Relaxed structures: VPd4Au3

Biaxial strain was applied to VPd4Au3 in the (001) plane. Positive strain is tensile. The atoms and the rest of the lattice relaxed, so that the only stress is the imposed one.

VPd4Au3 (Fmmm), spin-polarized, relaxed in PBEsol (VASP):
{"group": "Fmmm", "cell": {"a": 5.604, "b": 5.605, "c": 15.522}, "sites": [["Au", "4b", 0, 0, 0.5], ["Au", "8i", 0, 0, 0.2523], ["Pd", "16j", 0.25, 0.25, 0.1189], ["V", "4a", 0, 0, 0]]}

VPd4Au3 (Fmmm), -1% biaxial strain in the (001) plane, spin-polarized, relaxed in r2SCAN (VASP) (doubtful: the cells may be in different spin or electronic states, so their differences needn't come from the stated change):
{"group": "Fmmm", "cell": {"a": 5.63, "b": 5.636, "c": 15.833}, "sites": [["Au", "4b", 0, 0, 0.5], ["Au", "8i", 0, 0, 0.2519], ["Pd", "16j", 0.25, 0.25, 0.1191], ["V", "4a", 0, 0, 0]]}

VPd4Au3 (Fmmm), -1% biaxial strain in the (001) plane, spin-polarized, relaxed in PBEsol (VASP):
{"group": "Fmmm", "cell": {"a": 5.548, "b": 5.549, "c": 15.739}, "sites": [["Au", "4b", 0, 0, 0.5], ["Au", "8i", 0, 0, 0.2525], ["Pd", "16j", 0.25, 0.25, 0.1187], ["V", "4a", 0, 0, 0]]}

VPd4Au3 (Fmmm), -2% biaxial strain in the (001) plane, spin-polarized, relaxed in r2SCAN (VASP) (doubtful: the cells may be in different spin or electronic states, so their differences needn't come from the stated change):
{"group": "Fmmm", "cell": {"a": 5.574, "b": 5.579, "c": 16.089}, "sites": [["Au", "4b", 0, 0, 0.5], ["Au", "8i", 0, 0, 0.2527], ["Pd", "16j", 0.25, 0.25, 0.1191], ["V", "4a", 0, 0, 0]]}

VPd4Au3 (Fmmm), -2% biaxial strain in the (001) plane, spin-polarized, relaxed in PBEsol (VASP):
{"group": "Fmmm", "cell": {"a": 5.492, "b": 5.493, "c": 15.957}, "sites": [["Au", "4b", 0, 0, 0.5], ["Au", "8i", 0, 0, 0.2527], ["Pd", "16j", 0.25, 0.25, 0.1187], ["V", "4a", 0, 0, 0]]}

VPd4Au3 (Fmmm), -3% biaxial strain in the (001) plane, spin-polarized, relaxed in r2SCAN (VASP) (doubtful: the cells may be in different spin or electronic states, so their differences needn't come from the stated change):
{"group": "Fmmm", "cell": {"a": 5.517, "b": 5.522, "c": 16.318}, "sites": [["Au", "4b", 0, 0, 0.5], ["Au", "8i", 0, 0, 0.253], ["Pd", "16j", 0.25, 0.25, 0.1191], ["V", "4a", 0, 0, 0]]}

VPd4Au3 (Fmmm), -3% biaxial strain in the (001) plane, spin-polarized, relaxed in PBEsol (VASP):
{"group": "Fmmm", "cell": {"a": 5.436, "b": 5.437, "c": 16.173}, "sites": [["Au", "4b", 0, 0, 0.5], ["Au", "8i", 0, 0, 0.253], ["Pd", "16j", 0.25, 0.25, 0.1186], ["V", "4a", 0, 0, 0]]}

VPd4Au3 (Fmmm), -3% biaxial strain in the (001) plane, other dimensions held, spin-polarized, relaxed in r2SCAN (VASP) (doubtful: the cells may be in different spin or electronic states, so their differences needn't come from the stated change):
{"group": "Fmmm", "cell": {"a": 5.517, "b": 5.522, "c": 15.612}, "sites": [["Au", "4b", 0, 0, 0.5], ["Au", "8i", 0, 0, 0.2521], ["Pd", "16j", 0.25, 0.25, 0.1196], ["V", "4a", 0, 0, 0]]}

VPd4Au3 (Fmmm), -3% biaxial strain in the (001) plane, other dimensions held, spin-polarized, relaxed in PBEsol (VASP):
{"group": "Fmmm", "cell": {"a": 5.436, "b": 5.437, "c": 15.522}, "sites": [["Au", "4b", 0, 0, 0.5], ["Au", "8i", 0, 0, 0.2521], ["Pd", "16j", 0.25, 0.25, 0.1191], ["V", "4a", 0, 0, 0]]}
